Relaxed crystal structures

Cs2BiInI6 (Fm-3m), relaxed in r2SCAN:
{"group": "Fm-3m", "cell": {"a": 12.575}, "sites": [["Cs", "8c", 0.25, 0.25, 0.25], ["Bi", "4a", 0, 0, 0], ["In", "4b", 0.5, 0.5, 0.5], ["I", "24e", 0.2452, 0, 0]]}

Cs2AgInBr6 (Fm-3m), relaxed in r2SCAN:
{"group": "Fm-3m", "cell": {"a": 11.065}, "sites": [["Cs", "8c", 0.25, 0.25, 0.25], ["Ag", "4a", 0, 0, 0], ["In", "4b", 0.5, 0.5, 0.5], ["Br", "24e", 0.256, 0, 0]]}

Cs2AgInI6 (Fm-3m), relaxed in r2SCAN:
{"group": "Fm-3m", "cell": {"a": 11.906}, "sites": [["Cs", "8c", 0.25, 0.25, 0.25], ["Ag", "4a", 0, 0, 0], ["In", "4b", 0.5, 0.5, 0.5], ["I", "24e", 0.2525, 0, 0]]}

Cs2AuInBr6 (Fm-3m), relaxed in r2SCAN:
{"group": "Fm-3m", "cell": {"a": 11.052}, "sites": [["Cs", "8c", 0.25, 0.25, 0.25], ["Au", "4a", 0, 0, 0], ["In", "4b", 0.5, 0.5, 0.5], ["Br", "24e", 0.2538, 0, 0]]}

Cs2InSbI6 (Fm-3m), relaxed in r2SCAN:
{"group": "Fm-3m", "cell": {"a": 12.418}, "sites": [["Cs", "8c", 0.25, 0.25, 0.25], ["Sb", "4a", 0, 0, 0], ["In", "4b", 0.5, 0.5, 0.5], ["I", "24e", 0.2442, 0, 0]]}

Cs2InSbBr6 (Fm-3m), relaxed in r2SCAN:
{"group": "Fm-3m", "cell": {"a": 11.673}, "sites": [["Cs", "8c", 0.25, 0.25, 0.25], ["Sb", "4a", 0, 0, 0], ["In", "4b", 0.5, 0.5, 0.5], ["Br", "24e", 0.2411, 0, 0]]}

Cs2CuInBr6 (Fm-3m), relaxed in r2SCAN:
{"group": "Fm-3m", "cell": {"a": 10.8}, "sites": [["Cs", "8c", 0.25, 0.25, 0.25], ["Cu", "4a", 0, 0, 0], ["In", "4b", 0.5, 0.5, 0.5], ["Br", "24e", 0.247, 0, 0]]}
